Relaxed point defects in BeSnP2 (I-42d)

Each is one defect in a periodic cell, named by the atoms that it adds and removes. Nearby atoms may have rearranged, and its site needn't be the most stable one. Unless it was free, the lattice is the bulk crystal's, which may come from another functional.

Cr in place of one Sn atom (Be12CrP24Sn11, charge +2), relaxed in r2SCAN:
48
Lattice="2.7041 -8.1123 -5.4374 2.7041 8.1123 -5.4374 8.1123 -2.7041 5.4374" pbc="T T T"
Be 5.378 -2.71 -8.127
Sn 8.079 0.028 -8.125
P 4.054 -3.794 -6.785
P 6.632 -1.49 -6.632
P 4.227 1.47 -6.643
Sn 5.407 -5.406 -5.425
Be 8.131 -2.723 -5.406
Cr 5.424 0 -5.442
P 3.964 -1.179 -4.274
P 6.863 1.209 -4.255
P 3.778 -6.77 -4.086
P 7.045 -4.056 -4.081
P 12.469 -4.073 -4.092
P 9.25 -1.375 -4.065
P 3.778 4.071 -4.075
Be 2.753 -5.394 -2.734
Be 8.119 -5.413 -2.713
Sn 10.861 -2.754 -2.683
Sn 5.458 -2.665 -2.74
Be 8.133 -0.071 -2.708
Be 2.686 0.055 -2.716
Sn 5.353 2.668 -2.725
Sn 10.806 2.704 -2.722
Be 8.091 5.394 -2.729
P 9.453 -9.76 -1.368
P 6.778 -6.493 -1.35
P 4.056 -4.283 -1.395
P 1.376 -1.085 -1.4
P 9.466 1.058 -1.382
P 6.748 4.302 -1.395
P 9.445 -4.333 -1.343
P 6.751 -1.06 -1.335
P 4.033 1.057 -1.345
Be 5.421 -5.402 -0.057
Sn 8.148 -8.112 -0.001
Be 10.799 -5.425 -0.033
Sn 2.703 -2.69 0
Sn 8.08 -2.722 0.009
Be 0.01 -0.006 -0.021
Be 5.379 0.001 0.023
Be 10.797 0.013 0.035
Sn 8.111 2.69 0.004
P 9.717 -1.349 1.346
P 9.755 -6.748 1.387
P 6.447 -4.087 1.365
P 4.293 -1.354 1.398
P 6.479 1.351 1.36
Sn 8.089 -0.004 2.731

Cr in place of one Sn atom (Be12CrP24Sn11, atomic moments summing to 2 μB), relaxed in r2SCAN:
48
Lattice="2.7041 -8.1123 -5.4374 2.7041 8.1123 -5.4374 8.1123 -2.7041 5.4374" pbc="T T T"
Be 5.422 2.689 -8.151
Be 5.402 -2.691 -8.135
Sn 8.081 0.001 -8.114
P 4.054 -3.794 -6.798
P 6.68 -1.541 -6.686
P 4.152 1.55 -6.683
Be 2.717 -2.696 -5.456
Sn 5.413 -5.404 -5.431
Be 8.109 -2.707 -5.415
Cr 5.415 0 -5.449
Be 2.709 2.697 -5.413
Sn 5.41 5.405 -5.435
P 3.885 -1.253 -4.188
P 6.936 1.262 -4.18
P 3.788 -6.766 -4.079
P 7.036 -4.054 -4.069
P 12.446 -4.059 -4.08
P 9.231 -1.375 -4.058
P 3.778 4.065 -4.062
Sn 5.408 -2.664 -2.755
Be 2.723 0.011 -2.753
Sn 5.396 2.664 -2.751
Be 8.116 -5.416 -2.728
Sn 10.861 -2.708 -2.669
Be 8.101 -0.03 -2.743
Sn 10.814 2.7 -2.719
Be 8.095 5.396 -2.728
P 9.45 -9.75 -1.354
P 6.774 -6.487 -1.355
P 4.06 -4.303 -1.384
P 9.459 -4.338 -1.357
P 1.377 -1.084 -1.382
P 6.762 -1.082 -1.353
P 4.041 1.072 -1.356
P 9.461 1.058 -1.374
P 6.738 4.309 -1.382
Sn 8.125 -8.109 0.01
Be 5.392 -5.427 -0.035
Sn 8.102 -2.718 0.002
Be 0.013 -0.006 -0.018
Be 5.396 -0.006 0
Sn 8.112 2.7 -0.001
P 9.756 -6.754 1.376
P 6.466 -4.079 1.359
P 4.302 -1.348 1.384
P 9.717 -1.347 1.364
P 6.485 1.346 1.357
Sn 8.095 -0.008 2.727

Cr in place of one Sn atom (Be12CrP24Sn11, charge -2, atomic moments summing to 3.1 μB), loosely relaxed in r2SCAN:
48
Lattice="2.7041 -8.1123 -5.4374 2.7041 8.1123 -5.4374 8.1123 -2.7041 5.4374" pbc="T T T"
Be 5.434 -2.705 -8.152
Be 5.395 2.686 -8.154
Sn 8.058 -0.039 -8.111
P 4.054 -3.781 -6.799
P 6.648 -1.55 -6.751
P 4.167 1.543 -6.752
Be 8.055 -2.676 -5.457
Sn 5.419 -5.408 -5.442
Be 2.699 -2.699 -5.425
Cr 5.418 0.002 -5.378
Sn 10.786 -0.014 -5.422
Be 2.772 2.667 -5.444
Be 8.114 2.687 -5.426
Sn 5.417 5.386 -5.432
P 3.788 -6.762 -4.086
P 12.437 -4.061 -4.066
P 7.011 -4.034 -4.065
P 9.176 -1.38 -4.064
P 3.787 -1.313 -4.136
P 7.036 1.314 -4.121
P 3.807 4.028 -4.06
Sn 5.337 -2.647 -2.752
Sn 5.469 2.642 -2.755
Be 8.103 -5.406 -2.733
Sn 10.858 -2.669 -2.669
Be 2.708 -0.041 -2.738
Be 8.12 0.021 -2.742
Sn 10.818 2.697 -2.714
P 9.45 -9.741 -1.357
P 6.759 -6.494 -1.371
P 4.063 -4.342 -1.359
P 9.459 -4.334 -1.367
P 6.767 -1.07 -1.378
P 4.051 1.069 -1.368
P 6.739 4.344 -1.362
P 1.35 -1.089 -1.343
P 9.492 1.061 -1.34
Sn 8.117 -2.692 -0.014
Be 5.41 -0.007 -0.022
Sn 8.122 2.719 -0.018
Be 10.811 5.397 0.004
P 6.491 1.354 1.347
P 9.725 -6.768 1.35
P 6.499 -4.053 1.353
P 4.325 -1.342 1.36
P 9.744 -1.349 1.366
Be 5.4 -2.709 2.704
Sn 8.111 -0.001 2.72

Cr in place of one Sn atom (Be12CrP24Sn11, charge -1, atomic moments summing to 2.6 μB), loosely relaxed in r2SCAN:
48
Lattice="2.7041 -8.1123 -5.4374 2.7041 8.1123 -5.4374 8.1123 -2.7041 5.4374" pbc="T T T"
Be 5.418 -2.691 -8.115
Sn 8.068 -0.016 -8.089
Be 5.411 2.672 -8.126
P 4.041 -3.8 -6.793
P 6.658 -1.537 -6.678
P 4.174 1.537 -6.678
Sn 5.412 -5.422 -5.451
Be 8.083 -2.703 -5.433
Sn 10.796 -0.019 -5.422
Be 2.743 2.695 -5.43
Be 2.71 8.102 -5.44
Cr 5.42 0.001 -5.323
P 3.779 -1.331 -4.21
P 7.043 1.347 -4.195
P 3.791 -6.77 -4.073
P 7.017 -4.059 -4.078
P 12.444 -4.062 -4.062
P 3.792 4.064 -4.055
P 9.21 -1.397 -4.049
Sn 5.363 -2.657 -2.783
Be 2.71 -0.024 -2.776
Be 8.11 0.013 -2.767
Sn 5.442 2.66 -2.775
Be 8.109 -5.417 -2.74
Sn 10.87 -2.697 -2.644
P 6.778 -6.486 -1.36
P 4.07 -4.303 -1.372
P 9.451 -4.347 -1.365
P 1.368 -1.082 -1.367
P 6.753 -1.067 -1.391
P 4.048 1.066 -1.392
P 9.473 1.068 -1.36
P 6.741 4.319 -1.376
P 9.451 -9.749 -1.35
Be 10.778 -5.45 0.003
Be 5.443 -5.376 -0.016
Sn 2.713 -2.706 0.006
Sn 8.115 -2.693 -0.032
Be 5.395 -0.004 -0.023
Sn 8.117 2.711 -0.002
P 6.486 1.344 1.344
P 9.721 -6.798 1.38
P 6.506 -4.034 1.354
P 4.308 -1.333 1.379
P 9.726 -1.339 1.35
Sn 8.113 -5.409 2.719
Be 5.398 -2.706 2.707
Sn 8.098 -0.009 2.721

Cr in place of one Sn atom (Be12CrP24Sn11, charge +1, atomic moments summing to 1.3 μB), loosely relaxed in r2SCAN:
48
Lattice="2.7041 -8.1123 -5.4374 2.7041 8.1123 -5.4374 8.1123 -2.7041 5.4374" pbc="T T T"
Be 5.403 -2.698 -8.123
Sn 8.068 -0.011 -8.096
Be 5.414 2.682 -8.146
P 4.049 -3.793 -6.794
P 6.67 -1.547 -6.673
P 4.156 1.539 -6.688
Be 8.104 2.681 -5.462
Sn 5.405 -5.407 -5.429
Be 8.106 -2.716 -5.416
Cr 5.407 -0.004 -5.448
Sn 10.828 -0.007 -5.422
Be 2.712 2.688 -5.418
Sn 5.4 5.393 -5.419
Be 2.706 8.098 -5.435
P 3.893 -1.257 -4.215
P 6.91 1.259 -4.202
P 3.786 -6.776 -4.082
P 7.035 -4.06 -4.069
P 12.442 -4.071 -4.076
P 9.225 -1.383 -4.066
P 3.768 4.053 -4.064
Be 8.117 -5.427 -2.713
Sn 5.417 -2.661 -2.733
Sn 10.857 -2.708 -2.669
Be 2.703 0.026 -2.72
Be 8.112 -0.045 -2.727
Sn 5.391 2.657 -2.741
Sn 10.797 2.684 -2.704
Be 8.084 5.381 -2.719
P 9.445 -9.766 -1.365
P 6.77 -6.489 -1.361
P 4.051 -4.305 -1.397
P 9.451 -4.342 -1.358
P 1.372 -1.096 -1.391
P 9.455 1.044 -1.369
P 6.73 4.301 -1.381
P 6.755 -1.076 -1.339
P 4.036 1.063 -1.348
Be 10.809 -5.407 -0.014
Sn 8.092 -2.723 0.006
Be 5.385 -0.006 0.018
Sn 8.112 2.696 -0.012
P 9.749 -6.758 1.374
P 6.46 -4.087 1.358
P 4.297 -1.359 1.387
P 9.717 -1.355 1.357
P 6.483 1.343 1.356
Sn 8.093 -0.016 2.742
